Relaxed crystal structures

WAs2Se2 (P3m1), relaxed in r2SCAN+rVV10:
{"group": "P3m1", "cell": {"a": 3.403, "c": 11.363}, "sites": [["W", "1a", 0, 0, 0], ["Se", "1b", "1/3", "2/3", 0.1436], ["Se", "1b", "1/3", "2/3", 0.8566], ["As", "1a", 0, 0, 0.4334], ["As", "1c", "2/3", "1/3", 0.5579]]}

WAsPSe2 (P3m1), relaxed in r2SCAN+rVV10:
{"group": "P3m1", "cell": {"a": 3.351, "c": 11.299}, "sites": [["W", "1a", 0, 0, 0], ["Se", "1b", "1/3", "2/3", 0.1458], ["Se", "1b", "1/3", "2/3", 0.8542], ["As", "1a", 0, 0, 0.4395], ["P", "1c", "2/3", "1/3", 0.5563]]}

WAs2S2 (Pc), relaxed in r2SCAN+rVV10:
{"group": "Pc", "cell": {"a": 11.563, "b": 12.029, "c": 6.25, "beta": 106.02}, "sites": [["W", "2a", 0, -0.0001, 0], ["W", "2a", 0.2499, -0.0001, 0.3744], ["W", "2a", 0.4998, -0.0001, 0.2477], ["W", "2a", 0.7499, 0.0001, 0.1234], ["S", "2a", 0.9162, 0.1303, 0.2077], ["S", "2a", 0.916, 0.13, 0.7077], ["S", "2a", 0.1659, 0.1303, 0.5824], ["S", "2a", 0.1659, 0.1296, 0.0824], ["S", "2a", 0.4156, 0.1296, 0.455], ["S", "2a", 0.4156, 0.1302, 0.9554], ["S", "2a", 0.6657, 0.1302, 0.3307], ["S", "2a", 0.6659, 0.1301, 0.8305], ["As", "2a", 0.0241, 0.5986, 0.0707], ["As", "2a", 0.0535, 0.5978, 0.4808], ["As", "2a", 0.2744, 0.5981, 0.5705], ["As", "2a", 0.3041, 0.5983, 0.9812], ["As", "2a", 0.525, 0.5979, 0.0722], ["As", "2a", 0.5543, 0.5986, 0.4826], ["As", "2a", 0.7747, 0.5983, 0.5723], ["As", "2a", 0.8036, 0.5982, 0.9821]]}

As7I3 (P-3), relaxed in r2SCAN+rVV10:
{"group": "P-3", "cell": {"a": 7.158, "c": 28.759}, "sites": [["As", "2d", "1/3", "2/3", 0.024], ["As", "6g", 0.8254, 0.6666, 0.0237], ["As", "2d", "2/3", "1/3", 0.2193], ["As", "2d", "1/3", "2/3", 0.192], ["As", "2c", 0, 0, 0.3948], ["As", "6g", 0.503, -0.001, 0.396], ["As", "2d", "1/3", "2/3", 0.4439], ["As", "6g", 0.831, 0.6683, 0.443], ["I", "6g", 0.6482, -0.0111, 0.1442], ["I", "6g", 0.3401, 1.0134, 0.2651]]}

As7Cl3 (P-3), relaxed in r2SCAN+rVV10:
{"group": "P-3", "cell": {"a": 6.229, "c": 16.035}, "sites": [["As", "2d", "1/3", "2/3", 0.0434], ["As", "2c", 0, 0, 0.3146], ["As", "2d", "1/3", "2/3", 0.3156], ["As", "2d", "2/3", "1/3", 0.3141], ["As", "6g", 0.6676, 0.0014, 0.3997], ["Cl", "6g", 0.3205, 0.9699, 0.1096]]}

As7Cl3 (P-3), relaxed in r2SCAN+rVV10:
{"group": "P-3", "cell": {"a": 6.208, "c": 16.109}, "sites": [["As", "2d", "1/3", "2/3", 0.0445], ["As", "6g", 0.6673, 0.0008, 0.3141], ["As", "6g", 0.3333, -0.0005, 0.399], ["Cl", "6g", 0.3232, 0.973, 0.11]]}

RuAsP3 (P1), relaxed in r2SCAN+rVV10:
{"group": "P1", "cell": {"a": 4.82, "b": 7.204, "c": 7.679, "alpha": 110.56, "beta": 90.19, "gamma": 100.61}, "sites": [["Ru", "1a", 0, 0, 0], ["Ru", "1a", 0.051, 0.6261, 0.3341], ["Ru", "1a", 0.9384, 0.3695, 0.6715], ["P", "1a", 0.1811, 0.1602, 0.7847], ["P", "1a", 0.8303, 0.843, 0.22], ["P", "1a", 0.1853, 0.7004, 0.873], ["P", "1a", 0.8076, 0.299, 0.1213], ["P", "1a", 0.2689, 0.4306, 0.4564], ["P", "1a", 0.7229, 0.5643, 0.5455], ["P", "1a", 0.3306, 0.9139, 0.5572], ["P", "1a", 0.6654, 0.0823, 0.443], ["As", "1a", 0.3944, 0.1656, 0.2309], ["As", "1a", 0.6032, 0.8328, 0.7684], ["As", "1a", 0.4005, 0.6279, 0.0998], ["P", "1a", 0.6049, 0.3584, 0.8947]]}
